Relaxed structures from a DFT study of these cases:
- a Ga vacancy near the interface of amorphous Al2O3 on amorphous InGaZnO4
- a Ga vacancy with added H near the interface of amorphous Al2O3 on amorphous InGaZnO4

They can include metastable forms and reference structures, such as a clean host or a free molecule. Learned potentials proposed many of the starting structures, and made any amorphous part.

A periodic cell (Al52Ga19In20O158Zn20, charge -2, net moment 1 μB), relaxed in r2SCAN:
269
Lattice="11 0 0 0 11 0 0 0 25.6374" pbc="T T T"
O 7.6 9.474 0.231
Ga 8.322 3.732 0.317
O 0.306 9.912 0.27
In 2.587 3.936 0.477
Zn 6.935 0.233 0.672
Zn 3.59 0.507 0.665
O 5.754 7.185 0.764
Ga 5.709 5.284 1.093
O 8.974 5.309 1.12
In 3.59 7.487 1.1
In 9.426 9.08 1.073
O 5.868 3.206 1.194
In 10.942 6.139 1.165
O 1.391 7.702 1.162
O 3.852 5.361 1.316
O 3.083 2.185 1.607
O 9.087 2.647 1.632
O 3.349 9.782 1.578
Zn 10.989 2.884 1.655
O 0.415 0.965 1.762
Zn 1.478 9.611 1.889
O 0.911 4.479 2.18
O 5.799 0.264 2.32
O 8.8 10.575 2.492
Ga 5.796 2.083 2.585
O 9.627 7.527 2.559
O 6.382 5.51 2.898
Zn 8.435 5.791 2.978
Ga 10.373 0.285 3.105
O 4.236 7.665 3.123
Ga 2.813 2 3.396
Zn 8.807 2.844 3.523
O 0.395 9.711 3.531
In 4.267 9.852 3.475
O 1.04 6.731 3.752
O 7.141 2.014 3.862
O 4.563 2.64 3.876
Zn 4.956 4.646 3.993
Ga 1.317 4.879 3.959
Ga 10.7 7.975 4.013
O 2.863 0.318 4.065
In 7.367 10.869 4.169
O 1.608 2.988 4.325
O 9.288 4.514 4.287
In 5.991 7.271 4.301
Zn 2.851 7.123 4.367
O 6.031 9.326 4.383
O 10.067 1.433 4.506
O 3.171 5.171 4.55
O 7.865 6.865 5.062
Zn 1.61 10.232 5.08
O 2.964 8.865 5.184
Ga 5.638 2.346 5.518
O 6.13 4.147 5.524
O 8.722 10.024 5.532
Zn 0.02 2.93 5.594
O 10.564 8.067 5.806
O 6.362 0.731 5.924
O 0.769 4.859 5.858
In 8.184 4.941 5.993
O 4.991 6.856 6.139
In 2.697 3.949 6.309
In 9.725 0.508 6.543
O 4.058 2.275 6.576
Zn 0.187 6.465 6.733
In 8.578 8.215 6.693
O 0.733 10.678 6.734
O 9.592 2.623 6.995
In 3.818 8.31 7.016
O 1.359 2.442 7.092
Zn 2.669 0.923 7.32
Zn 5.558 5.476 7.44
O 9.323 6.229 7.411
O 1.677 7.598 7.606
O 3.929 10.372 7.612
O 7.301 4.414 7.825
In 6.152 10.787 7.76
O 3.881 4.566 7.883
O 6.905 8.778 7.907
Ga 0.736 9.21 7.896
O 8.296 0.394 8.127
In 7.988 2.537 8.528
Ga 4.404 2.855 8.477
O 10.003 8.963 8.545
O 5.984 1.862 8.594
In 0.125 3.018 8.711
Zn 8.419 5.481 9.061
O 4.021 8.098 9.127
O 3.153 1.589 9.221
O 5.894 6.125 9.303
O 1.759 9.804 9.337
O 10.795 1.091 9.463
Zn 2.259 7.156 9.478
O 9.363 3.774 9.645
Ga 3.672 9.894 9.606
O 5.521 10.387 9.849
O 1.551 3.881 9.904
In 6.227 8.119 9.851
In 9.197 10.913 9.967
Zn 1.521 0.554 10.066
Ga 9.941 7.863 10.096
O 4.636 3.513 10.298
O 0.429 6.836 10.267
O 8.313 6.994 10.266
Zn 5.95 1.353 10.525
O 7.95 1.516 10.591
Ga 4.77 5.39 10.555
Ga 2.902 2.922 10.823
O 3.042 6.046 10.811
O 9.586 9.348 11.214
In 1.121 5.225 11.52
O 3.312 9.792 11.501
O 2.088 1.472 11.619
In 9.187 2.799 11.718
O 6.067 8.632 11.895
Zn 7.57 6.231 12.02
O 5.627 5.878 12.103
O 5.181 1.22 12.248
Zn 5.099 10.282 12.25
O 10.957 3.629 12.301
O 2.978 4.149 12.347
O 8.2 4.489 12.42
O 10.147 1.028 12.733
Ga 2.138 9.149 12.739
Ga 0.96 1.274 12.997
O 0.432 8.284 13.004
Ga 9.689 8.914 13.022
Zn 4.471 4.926 13.333
O 8.302 7.683 13.283
O 0.833 5.546 13.599
O 2.755 7.691 13.645
Ga 5.952 1.996 13.672
Ga 6.637 8.42 13.66
O 7.822 2.149 13.764
O 1.652 10.668 13.768
O 5.903 3.789 14.022
O 6.339 10.211 14.042
Al 0.142 3.996 14.085
Al 7.776 4.021 14.06
O 1.054 2.466 14.345
Al 0.993 7.101 14.331
O 9.603 9.948 14.536
In 9.377 1.073 14.767
O 9.498 3.816 14.831
O 7.513 5.552 15.033
O 4.143 5.757 15.169
O 5.824 7.63 15.203
O 10.394 7.261 15.283
Al 3.565 7.532 15.27
O 5.389 1.452 15.401
O 3.37 9.364 15.507
Al 1.972 10.444 15.488
Al 6.323 10.957 15.625
O 3.121 3.416 15.831
Al 5.846 5.785 15.783
Al 8.865 6.471 15.816
O 1.971 6.776 15.796
Al 9.997 8.913 15.917
Al 1.476 2.496 16.105
O 0.718 4.243 16.055
Al 2.458 5.07 16.081
O 7.941 0.365 16.213
O 2.279 0.927 16.322
O 8.391 8.166 16.335
Al 4.67 2.802 16.403
O 0.596 9.644 16.352
O 10.578 1.881 16.482
Al 9.884 3.61 16.659
O 5.769 4.182 16.741
O 5.741 9.777 16.781
Al 6.692 8.224 16.914
O 9.055 5.233 17.121
Al 4.084 9.363 17.137
O 8.123 2.909 17.205
O 4.051 7.618 17.242
O 6.687 6.409 17.375
Al 7.344 4.478 17.54
Al 7.982 1.248 17.745
O 4.338 1.987 17.929
O 2.59 5.232 17.86
O 2.882 10.199 17.992
O 1.601 2.588 18.058
Al 1.098 9.61 18.113
Al 2.71 1.049 18.194
Al 2.857 6.911 18.355
O 10.376 3.54 18.492
O 1.455 7.947 18.549
O 6.548 0.643 18.591
O 10.306 9.134 18.626
Al 10.933 1.809 18.652
Al 1.245 4.322 18.669
O 6.917 8.557 18.675
O 0.917 0.244 18.844
O 9.348 0.843 18.792
O 0.205 5.753 18.959
Al 7.295 6.842 19.135
Al 9.522 5.077 19.218
O 7.557 4.793 19.288
O 9.035 6.861 19.349
Al 10.786 7.467 19.287
Al 5.175 1.599 19.477
Al 6.417 10.078 19.598
Al 9.48 10.297 19.674
O 3.421 0.979 19.945
O 4.759 9.349 19.859
O 3.536 6.758 19.979
O 6.039 6.449 20.34
O 1.972 4.231 20.363
O 0.49 1.943 20.46
O 6.04 2.896 20.451
O 7.964 10.081 20.503
Al 0.99 0.214 20.735
Al 6.231 4.697 20.775
Al 4.946 7.824 20.847
O 5.707 0.448 20.864
O 2.112 9.787 20.875
Al 3.821 10.495 20.902
O 9.808 4.724 20.956
O 0.164 7.518 21.028
Al 3.004 5.506 21.077
O 10.433 10.43 21.115
Al 1.356 3.008 21.496
O 4.442 4.637 21.68
Al 6.64 1.721 21.807
Al 0.084 5.811 21.812
Al 1.726 8.184 21.803
O 6.247 8.586 21.896
O 3.609 8.177 22.082
O 1.839 6.255 22.172
Al 7.61 9.591 22.166
O 8.31 2.359 22.251
O 7.241 4.89 22.317
Al 8.922 4.205 22.409
O 1.039 0.486 22.549
O 2.748 2.467 22.523
O 0.452 3.954 22.65
O 3.943 10.932 22.735
Al 4.194 3.401 22.924
Al 10.64 10.246 22.891
O 9.107 9.082 23.017
O 7.065 0.121 23.055
O 5.67 2.448 23.132
O 9.823 5.953 23.104
Al 2.532 0.842 23.297
O 0.811 8.877 23.305
Al 6.622 5.765 23.741
Al 4.188 7.909 23.691
Al 5.407 10.795 23.743
O 5.06 6.432 23.776
Al 9.299 7.469 23.785
Al 8.691 1.671 23.863
O 10.029 0.53 24.205
O 9.333 3.537 24.225
Al 0.117 3.917 24.34
O 7.629 7.142 24.285
O 5.322 9.145 24.41
O 4.092 3.483 24.693
O 2.84 8.013 24.803
O 2.181 0.522 24.959
Al 5.743 2.652 25.026
Al 1.072 8.395 25.038
O 6.72 4.584 25.116
O 5.22 0.824 25.207
O 7.529 1.946 25.198
O 1.003 5.141 25.221
O 10.293 7.666 25.249
Al 6.567 8.199 25.252
O 0.614 2.571 25.367
Al 0.479 0.738 25.515

A periodic cell (Al52Ga19In20O158Zn20, charge -2, net moment 1 μB), relaxed in r2SCAN:
269
Lattice="11 0 0 0 11 0 0 0 25.6374" pbc="T T T"
O 7.586 9.468 0.204
O 0.298 9.903 0.232
Ga 8.303 3.749 0.314
In 2.564 3.928 0.476
Zn 6.954 0.234 0.7
Zn 3.574 0.518 0.689
O 5.71 7.17 0.665
Ga 5.684 5.278 1.089
O 8.942 5.334 1.1
In 3.569 7.49 1.093
O 1.38 7.699 1.131
In 9.418 9.077 1.058
O 5.837 3.205 1.178
In 10.929 6.134 1.184
O 3.829 5.367 1.278
O 3.059 2.192 1.622
O 9.086 2.666 1.604
Zn 10.988 2.874 1.646
O 3.335 9.769 1.563
O 0.385 0.952 1.731
Zn 1.46 9.618 1.867
O 0.909 4.466 2.176
O 5.764 0.265 2.306
O 8.771 10.588 2.439
O 9.62 7.529 2.542
Ga 5.788 2.089 2.584
O 6.358 5.525 2.874
Zn 8.406 5.808 2.982
Ga 10.345 0.281 3.087
O 4.243 7.656 3.107
Ga 2.808 2.01 3.421
Zn 8.826 2.861 3.514
O 0.369 9.706 3.5
In 4.236 9.843 3.48
O 1.028 6.718 3.712
O 7.171 2.004 3.794
O 4.563 2.635 3.885
O 2.829 0.312 4.044
Zn 4.963 4.649 4.008
Ga 1.305 4.867 3.97
Ga 10.693 7.966 4.003
In 7.345 10.883 4.151
O 1.585 2.983 4.342
O 9.29 4.54 4.265
In 5.969 7.281 4.34
Zn 2.844 7.104 4.351
O 6.004 9.342 4.395
O 10.07 1.445 4.474
O 3.167 5.159 4.545
O 7.859 6.862 5.039
O 2.936 8.848 5.147
Zn 1.581 10.215 5.07
O 6.151 4.142 5.508
O 8.719 10.025 5.484
Ga 5.601 2.368 5.565
Zn 0.04 2.939 5.649
O 10.561 8.075 5.791
O 6.424 0.796 5.921
O 0.784 4.884 5.87
In 8.201 4.94 5.994
O 4.957 6.831 6.153
In 2.706 3.985 6.359
In 9.688 0.537 6.494
O 4.028 2.282 6.587
In 8.578 8.221 6.676
O 0.702 10.707 6.709
Zn 0.214 6.495 6.762
O 9.574 2.642 6.964
In 3.801 8.326 7.011
O 1.363 2.475 7.154
Zn 2.661 0.913 7.268
O 9.338 6.248 7.398
Zn 5.544 5.473 7.499
O 3.982 10.399 7.457
O 1.665 7.65 7.606
In 6.176 10.801 7.726
O 7.308 4.453 7.826
O 3.898 4.514 7.941
O 6.922 8.785 7.872
Ga 0.712 9.251 7.891
O 8.311 0.409 8.111
In 7.989 2.551 8.511
O 5.983 1.905 8.617
Ga 4.332 2.796 8.6
O 9.982 8.998 8.577
In 0.178 3.032 8.811
Zn 8.443 5.504 9.053
O 4.064 8.289 9.098
O 3.234 1.289 9.204
O 5.833 6.146 9.338
O 1.758 9.809 9.314
O 10.799 1.114 9.548
Ga 3.703 10.137 9.511
O 9.364 3.778 9.622
Zn 2.256 7.445 9.576
In 6.163 8.157 9.82
O 5.594 10.434 9.807
In 9.224 10.865 9.935
O 1.679 3.815 9.961
Zn 1.526 0.556 10.126
Ga 9.934 7.858 10.121
O 0.425 6.881 10.326
O 8.3 7.006 10.263
O 4.564 3.51 10.383
Zn 6.007 1.302 10.545
O 7.99 1.475 10.589
Ga 4.678 5.447 10.596
O 3.035 6.247 10.801
Ga 2.929 2.983 11.151
O 9.715 9.354 11.271
O 3.296 9.89 11.45
In 1.287 5.286 11.528
O 2.095 1.452 11.687
In 9.186 2.787 11.686
O 6.137 8.667 11.874
Zn 7.552 6.214 11.989
O 5.621 5.875 12.133
O 10.955 3.679 12.167
O 5.218 1.202 12.268
Zn 5.067 10.246 12.285
O 8.203 4.471 12.432
O 2.896 4.134 12.574
O 10.165 1.086 12.82
Ga 2.255 9.256 12.819
Ga 0.98 1.311 13.084
Ga 9.761 8.89 13.063
O 0.603 8.298 13.229
Zn 4.459 4.884 13.344
O 8.341 7.671 13.301
O 0.714 5.583 13.632
O 3.46 8.1 13.615
Ga 6.64 8.395 13.648
Ga 5.959 1.987 13.702
O 7.824 2.152 13.821
O 1.665 10.726 13.844
Al 0.038 4 13.899
O 5.909 3.782 14.081
Al 7.777 4.019 14.073
O 6.297 10.16 14.087
O 1.002 2.595 14.371
Al 0.769 7.042 14.513
O 9.581 9.911 14.573
In 9.34 1.034 14.804
O 9.52 3.876 14.848
O 7.507 5.543 15.056
O 4.168 5.759 15.237
O 5.823 7.612 15.259
O 5.362 1.424 15.413
Al 3.759 7.592 15.357
O 3.356 9.347 15.424
O 10.319 7.243 15.485
Al 1.996 10.446 15.572
O 2.063 6.836 15.651
Al 6.237 10.899 15.665
O 3.111 3.428 15.844
Al 5.86 5.721 15.8
Al 8.771 6.465 15.934
Al 9.92 8.947 16.024
Al 1.446 2.551 16.115
Al 2.53 5.103 16.052
O 7.882 0.295 16.24
O 2.25 0.99 16.299
Al 4.649 2.776 16.396
O 0.745 4.288 16.365
O 8.319 8.182 16.395
O 0.554 9.655 16.35
O 10.56 1.885 16.473
Al 9.873 3.599 16.669
O 5.75 4.142 16.782
Al 6.632 8.205 16.936
O 5.657 9.744 16.854
O 8.091 2.848 17.211
O 8.989 5.184 17.182
O 4.034 7.655 17.328
O 6.671 6.38 17.399
Al 7.312 4.393 17.586
Al 7.936 1.189 17.763
O 2.628 5.263 17.834
Al 4.254 9.321 17.814
O 2.799 10.201 17.797
O 4.329 1.95 17.923
Al 2.681 1.062 18.148
O 1.581 2.557 18.092
Al 1.048 9.598 18.078
Al 2.804 6.902 18.361
O 10.326 3.508 18.515
Al 1.169 4.346 18.457
O 1.429 7.959 18.557
O 10.241 9.101 18.555
O 6.532 0.567 18.654
Al 10.919 1.803 18.664
O 6.841 8.506 18.73
O 0.881 0.204 18.848
O 9.348 0.832 18.763
O 0.146 5.769 18.845
Al 9.501 5.053 19.209
Al 7.256 6.789 19.154
O 7.51 4.746 19.324
Al 10.737 7.447 19.266
O 8.988 6.836 19.381
Al 5.154 1.53 19.463
O 4.616 9.348 19.631
Al 9.517 10.308 19.645
Al 6.431 9.983 19.769
O 3.38 0.915 19.903
O 3.499 6.764 19.977
O 1.879 4.279 20.289
O 5.991 6.398 20.357
O 0.462 1.908 20.473
O 6.021 2.812 20.455
O 8.03 10.193 20.517
Al 0.999 0.196 20.729
Al 6.192 4.631 20.77
Al 4.89 7.777 20.755
O 5.608 0.359 20.878
O 9.813 4.705 20.943
O 2.109 9.764 20.854
Al 3.799 10.485 20.935
Al 2.969 5.468 21.036
O 0.167 7.471 20.993
O 10.472 10.356 21.089
Al 1.33 3.037 21.429
O 6.24 8.778 21.486
O 4.4 4.571 21.619
Al 6.62 1.662 21.814
Al 0.099 5.781 21.809
Al 1.71 8.171 21.774
O 3.651 8.254 22.023
Al 7.624 9.625 22.137
O 8.289 2.336 22.246
O 1.871 6.274 22.167
O 7.217 4.853 22.298
Al 8.9 4.192 22.38
O 1.027 0.443 22.549
O 2.709 2.458 22.471
O 0.482 3.983 22.635
O 3.899 10.943 22.756
Al 4.161 3.368 22.899
Al 10.636 10.229 22.876
O 7.014 0.103 23.02
O 9.084 9.071 22.996
O 5.635 2.407 23.121
O 9.817 5.943 23.082
Al 2.495 0.863 23.303
O 0.788 8.838 23.278
O 5.046 6.424 23.608
Al 4.16 7.89 23.647
Al 6.597 5.741 23.711
Al 5.372 10.814 23.745
Al 9.293 7.455 23.765
Al 8.714 1.713 23.871
O 10.014 0.527 24.186
O 9.329 3.542 24.196
O 7.596 7.146 24.201
Al 0.113 3.933 24.323
O 5.369 9.11 24.263
O 4.061 3.462 24.668
O 2.838 8.017 24.771
O 2.172 0.542 24.966
Al 5.721 2.638 25.02
Al 1.056 8.377 25.019
O 6.694 4.585 25.094
O 5.209 0.806 25.219
O 7.516 1.949 25.181
O 0.984 5.152 25.219
O 10.269 7.658 25.235
Al 6.567 8.201 25.209
O 0.598 2.574 25.34
Al 0.462 0.736 25.503

A periodic cell (Al52Ga19In20O158Zn20, charge -1), relaxed in r2SCAN:
269
Lattice="11 0 0 0 11 0 0 0 25.6374" pbc="T T T"
O 7.584 9.461 0.229
Ga 8.298 3.726 0.319
O 0.289 9.899 0.263
In 2.573 3.917 0.493
Zn 6.918 0.225 0.664
Zn 3.566 0.497 0.666
O 5.721 7.174 0.688
Ga 5.696 5.279 1.094
O 8.964 5.304 1.102
In 3.578 7.481 1.092
O 1.387 7.687 1.132
In 9.414 9.06 1.08
O 5.86 3.195 1.197
In 10.944 6.117 1.159
O 3.84 5.356 1.309
O 3.092 2.167 1.629
O 9.07 2.636 1.626
O 3.355 9.764 1.58
Zn 10.973 2.868 1.651
O 0.403 0.949 1.76
Zn 1.479 9.595 1.866
O 0.921 4.447 2.184
O 5.809 0.253 2.325
O 8.818 10.539 2.523
Ga 5.813 2.07 2.597
O 9.655 7.495 2.555
O 6.386 5.508 2.892
Zn 8.44 5.767 2.967
Ga 10.396 0.253 3.123
O 4.282 7.644 3.115
Ga 2.843 1.963 3.42
Zn 8.845 2.804 3.534
O 0.421 9.675 3.523
In 4.29 9.824 3.481
O 1.083 6.685 3.742
O 7.159 2.006 3.871
O 4.592 2.61 3.918
Zn 4.995 4.625 4.008
Ga 1.334 4.834 3.977
Ga 10.739 7.927 4.006
O 2.893 0.286 4.104
In 7.41 10.862 4.208
O 1.631 2.947 4.347
O 9.331 4.496 4.252
In 6.021 7.27 4.34
Zn 2.9 7.073 4.365
O 6.056 9.329 4.415
O 10.093 1.396 4.531
O 3.203 5.119 4.584
O 7.904 6.838 5.074
Zn 1.634 10.132 5.069
O 3.006 8.801 5.191
Ga 5.684 2.327 5.557
Zn 0.1 2.852 5.647
O 6.152 4.141 5.569
O 8.759 9.998 5.58
O 10.632 8.044 5.8
O 0.821 4.819 5.889
O 6.509 0.775 5.998
In 8.31 4.929 5.99
O 5.004 6.779 6.15
In 2.747 3.913 6.346
In 9.78 0.456 6.602
O 4.106 2.25 6.647
In 8.655 8.174 6.718
Zn 0.31 6.463 6.762
O 0.834 10.652 6.757
O 9.683 2.561 7.04
In 3.853 8.247 7.056
Zn 2.707 0.774 7.233
O 1.464 2.404 7.157
Zn 5.687 5.345 7.331
O 9.433 6.195 7.4
O 4.105 10.302 7.501
O 1.742 7.584 7.652
O 7.424 4.389 7.812
In 6.27 10.695 7.767
O 6.958 8.681 7.899
Ga 0.791 9.18 7.917
O 3.944 4.462 8.001
O 8.362 0.356 8.205
In 8.017 2.498 8.527
O 10.053 8.963 8.549
Ga 4.335 2.564 8.607
O 6.018 1.796 8.687
In 0.208 2.957 8.769
Zn 8.564 5.451 9.052
O 3.267 1.069 9.192
O 4.114 8.214 9.167
O 5.812 5.984 9.291
O 1.831 9.659 9.413
O 10.896 1.01 9.452
O 9.419 3.734 9.648
Ga 3.811 10.073 9.59
Ga 4.236 5.215 9.766
Zn 2.24 7.592 9.764
In 6.19 7.992 9.826
O 5.705 10.29 9.943
O 1.607 3.871 9.956
Ga 9.949 7.918 10.126
In 9.273 10.946 10.075
Zn 1.579 0.441 10.152
O 8.35 7.004 10.18
O 4.398 3.42 10.336
O 0.433 6.928 10.388
Zn 6.069 1.16 10.589
O 7.992 1.533 10.622
O 3.064 6.155 10.772
Ga 2.801 3.056 11.242
O 9.741 9.381 11.3
In 1.031 5.277 11.545
O 3.356 9.804 11.618
O 2.051 1.464 11.657
In 9.164 2.883 11.703
O 6.158 7.764 11.941
Zn 7.729 6.458 12.043
O 5.113 1.387 12.218
O 10.953 3.61 12.304
O 8.249 4.665 12.372
O 2.679 4.24 12.614
Zn 4.785 10.5 12.594
O 10.023 1.063 12.721
Zn 3.741 5.829 12.76
Ga 0.856 1.274 13.001
Ga 2.366 9.119 13.129
O 5.663 5.428 13.157
Ga 9.842 9.074 13.156
O 8.412 7.891 13.341
O 3.287 7.524 13.429
O 0.563 8.34 13.371
Ga 5.881 2.222 13.588
O 0.466 5.671 13.613
Ga 6.632 8.387 13.637
O 7.707 2.352 13.715
O 1.549 10.751 13.776
O 5.925 4.142 13.889
O 6.166 10.188 13.932
Al 7.958 4.175 14.026
Al 0.147 4.008 14.093
O 0.944 2.442 14.366
Al 0.598 7.056 14.623
O 9.577 10.085 14.664
In 9.31 1.198 14.787
O 9.504 3.706 14.839
O 7.607 5.614 15.027
O 3.193 9.345 15.046
O 5.306 1.572 15.245
Al 5.765 5.62 15.227
O 5.789 7.591 15.159
O 4.026 5.798 15.316
Al 3.601 7.584 15.265
Al 1.95 10.491 15.503
Al 6.152 10.989 15.55
O 1.927 6.868 15.721
O 10.204 7.331 15.658
O 3.07 3.442 15.828
O 0.698 4.298 16.009
Al 2.482 5.126 16.034
O 7.756 0.476 16.126
Al 1.451 2.548 16.084
Al 8.612 6.619 16.141
Al 9.865 9.064 16.124
O 2.277 1.003 16.281
O 0.556 9.712 16.339
Al 4.608 2.851 16.377
O 8.189 8.399 16.37
O 10.553 1.91 16.541
O 5.78 4.197 16.534
Al 9.841 3.621 16.688
O 5.556 9.807 16.709
Al 6.495 8.214 16.859
O 8.064 2.929 17.229
O 9.034 5.208 17.183
O 6.864 6.441 17.345
O 3.989 7.736 17.272
Al 7.262 4.524 17.483
Al 7.877 1.253 17.724
O 2.515 5.266 17.825
Al 4.255 9.371 17.826
O 2.805 10.24 17.782
O 4.357 2.007 17.89
O 1.583 2.614 18.042
Al 1.069 9.64 18.039
Al 2.688 1.097 18.115
Al 2.767 6.929 18.299
O 10.369 3.562 18.498
O 10.203 9.144 18.466
O 6.498 0.579 18.623
Al 10.896 1.816 18.579
Al 1.183 4.344 18.64
O 1.407 8.004 18.561
O 9.301 0.858 18.71
O 6.688 8.544 18.674
O 0.862 0.233 18.821
O 0.153 5.793 18.929
Al 7.236 6.854 19.118
Al 9.464 5.096 19.171
Al 10.726 7.495 19.245
O 7.47 4.796 19.27
O 8.974 6.903 19.328
Al 5.158 1.579 19.447
O 4.571 9.403 19.643
Al 9.495 10.341 19.595
Al 6.396 10.017 19.756
O 3.384 0.98 19.867
O 3.486 6.769 19.92
O 1.912 4.255 20.337
O 5.986 6.443 20.343
O 0.454 1.946 20.423
O 6.023 2.853 20.448
O 8.013 10.169 20.469
Al 0.966 0.233 20.698
Al 6.209 4.675 20.746
Al 4.86 7.808 20.724
O 5.603 0.407 20.866
O 9.764 4.753 20.914
O 2.1 9.819 20.86
Al 3.781 10.556 20.91
Al 2.971 5.505 21.037
O 0.12 7.553 20.986
O 10.443 10.391 21.055
Al 1.303 3.02 21.462
O 6.201 8.818 21.477
O 4.398 4.611 21.634
Al 6.616 1.703 21.808
Al 0.045 5.839 21.757
Al 1.687 8.208 21.76
O 3.616 8.215 22.014
O 1.812 6.29 22.121
Al 7.613 9.638 22.107
O 8.291 2.355 22.247
O 7.218 4.871 22.294
Al 8.914 4.211 22.379
O 0.995 0.5 22.523
O 2.697 2.481 22.503
O 0.394 3.957 22.623
O 3.885 10.957 22.738
Al 4.157 3.396 22.905
Al 10.617 10.253 22.85
O 7.013 0.119 23.001
O 9.07 9.086 22.978
O 5.629 2.427 23.123
O 9.802 5.966 23.069
Al 2.474 0.866 23.296
O 0.783 8.881 23.278
Al 4.151 7.897 23.64
Al 6.596 5.744 23.715
O 5.045 6.435 23.654
Al 5.368 10.821 23.717
Al 9.282 7.474 23.759
Al 8.708 1.716 23.867
O 10.007 0.526 24.191
O 9.317 3.545 24.222
O 7.594 7.153 24.208
Al 0.106 3.914 24.326
O 5.363 9.121 24.259
O 4.064 3.471 24.683
O 2.833 8.03 24.774
O 2.154 0.521 24.957
Al 5.719 2.644 25.021
Al 1.051 8.391 25.014
O 6.69 4.585 25.106
O 5.202 0.803 25.207
O 7.508 1.943 25.18
O 1 5.129 25.212
O 10.269 7.662 25.23
Al 6.558 8.204 25.209
O 0.589 2.561 25.357
Al 0.451 0.725 25.514
